Relaxed structures: Fm-3m Xe(110) on I-42d CuInS2(110)

3 cells of Xe(110) on 2 of CuInS2(110), with [1-1-2] along [1-10]; the film is strained by +4.7% and +3.7% in the plane and −1.5% along its normal. The learned potential PET-MAD placed the film on the substrate, for up to three pairs of terminations. DFT then relaxed up to 6 Å on each side of the interface, with the rest of the substrate held and the rest of the film rigid, and the same atoms of each slab alone.

The interface (Cu24In24S48Xe27), relaxed in r2SCAN+rVV10:
123
Lattice="4.4591 6.3681 0 -9.0945 6.3681 0 0 0 56" pbc="T T F"
S 1.046 3.769 7.151
S -1.272 10.137 7.151
S -1.075 0.843 7.275
S -3.393 7.211 7.275
In -5.427 5.997 7.883
In 1.35 5.997 7.883
Cu -0.854 2.984 7.951
Cu -3.172 9.352 7.951
Cu -4.719 3.312 9.133
Cu 2.058 3.312 9.133
S -2.435 3.916 9.22
S -4.753 10.284 9.22
In -9.027 6.399 9.3
In -2.251 6.399 9.3
S -6.765 7.344 9.44
S 0.012 7.344 9.44
S -5.639 4.064 11.125
S 1.138 4.064 11.125
In -1.183 3.179 11.235
Cu -5.688 6.367 11.235
Cu 1.089 6.367 11.235
In -3.501 9.547 11.235
S -3.504 7.072 11.36
S 3.273 7.072 11.36
S -6.908 7.072 13.071
S -0.131 7.072 13.071
Cu 0 0 13.184
In -4.547 3.184 13.184
In 2.229 3.184 13.184
Cu -2.318 6.368 13.184
S -2.231 4.072 13.297
S -4.549 10.441 13.297
S -1.072 0.888 15.015
S -3.39 7.256 15.015
Cu -1.159 3.184 15.128
In -5.706 6.368 15.128
In 1.071 6.368 15.128
Cu -3.477 9.552 15.128
S 1.028 3.888 15.241
S -1.29 10.256 15.241
S -2.36 3.888 16.958
S -4.678 10.256 16.958
In 0 0 17.071
Cu -4.547 3.184 17.071
Cu 2.23 3.184 17.071
In -2.318 6.368 17.071
S -6.778 7.256 17.184
S -0.001 7.257 17.184
S -5.619 4.072 18.902
S 1.157 4.073 18.902
In -1.159 3.184 19.015
Cu -5.706 6.368 19.015
Cu 1.071 6.368 19.015
In -3.477 9.552 19.015
S -3.519 7.072 19.127
S 3.257 7.072 19.127
S -6.908 7.072 20.845
S -0.131 7.072 20.845
Cu 0 0 20.958
In -4.547 3.184 20.958
In 2.23 3.184 20.958
Cu -2.318 6.368 20.958
S -2.231 4.072 21.071
S -4.549 10.441 21.071
S -1.072 0.888 22.789
S -3.39 7.256 22.789
Cu -1.159 3.184 22.902
In -5.706 6.368 22.902
In 1.071 6.368 22.902
Cu -3.477 9.552 22.902
S 1.028 3.888 23.015
S -1.29 10.256 23.015
S -2.35 3.886 24.728
S -4.664 10.252 24.73
In 4.448 6.363 24.846
Cu -4.539 3.195 24.856
In -2.337 6.363 24.851
Cu -6.855 9.558 24.855
S -6.786 7.256 24.975
S -0.019 7.261 24.968
S -5.594 4.16 26.671
S 1.174 4.163 26.656
In -1.098 3.218 26.786
In -3.409 9.583 26.787
S -3.59 7.101 26.88
S 3.171 7.105 26.856
Cu -5.847 6.478 26.985
Cu 0.916 6.48 26.963
Cu -8.833 6.19 28.157
Cu -2.021 6.201 28.176
In -6.609 9.224 28.271
In 0.185 9.215 28.285
S -2.213 4.057 28.822
S -4.546 10.423 28.811
S -6.932 6.967 28.92
S -0.103 6.951 28.934
Xe -1.257 10.299 31.127
Xe 1.626 4.437 31.512
Xe -4.513 7.812 31.812
Xe -2.02 2.386 32.388
Xe -8.087 6.096 33.587
Xe -1.185 6.7 33.731
Xe -4.322 4.414 35.544
Xe -5.447 8.878 35.791
Xe 2.139 6.644 36.045
Xe -0.203 3.492 37.971
Xe -7.752 5.615 37.971
Xe -1.748 7.738 37.971
Xe -3.978 4.553 40.101
Xe 2.027 6.676 40.101
Xe -5.523 8.799 40.101
Xe -0.203 3.492 42.232
Xe -7.752 5.615 42.232
Xe -1.748 7.738 42.232
Xe -3.975 4.539 44.427
Xe 2.029 6.662 44.427
Xe -5.52 8.785 44.427
Xe -0.22 3.495 46.609
Xe -7.769 5.618 46.609
Xe -1.765 7.741 46.609
Xe -3.993 4.566 48.767
Xe 2.011 6.689 48.767
Xe -5.538 8.812 48.767

The strained slab of Fm-3m Xe(110) alone (Xe27), relaxed in r2SCAN+rVV10:
27
Lattice="4.4591 6.3681 0 -9.0945 6.3681 0 0 0 30.72" pbc="T T F"
Xe -4.012 4.648 6.691
Xe 1.994 6.764 6.709
Xe -5.549 8.883 6.71
Xe -0.238 3.575 8.873
Xe -7.78 5.686 8.864
Xe -1.788 7.818 8.864
Xe -3.989 4.601 11.048
Xe 2.007 6.738 11.046
Xe -5.547 8.857 11.041
Xe -0.201 3.501 13.232
Xe -7.75 5.624 13.232
Xe -1.746 7.747 13.232
Xe -3.976 4.563 15.363
Xe 2.029 6.685 15.363
Xe -5.521 8.808 15.363
Xe -0.201 3.501 17.494
Xe -7.75 5.624 17.494
Xe -1.746 7.747 17.494
Xe -3.973 4.548 19.689
Xe 2.031 6.671 19.689
Xe -5.518 8.794 19.689
Xe -0.218 3.504 21.871
Xe -7.767 5.627 21.871
Xe -1.763 7.75 21.871
Xe -3.991 4.575 24.029
Xe 2.013 6.698 24.029
Xe -5.536 8.821 24.029
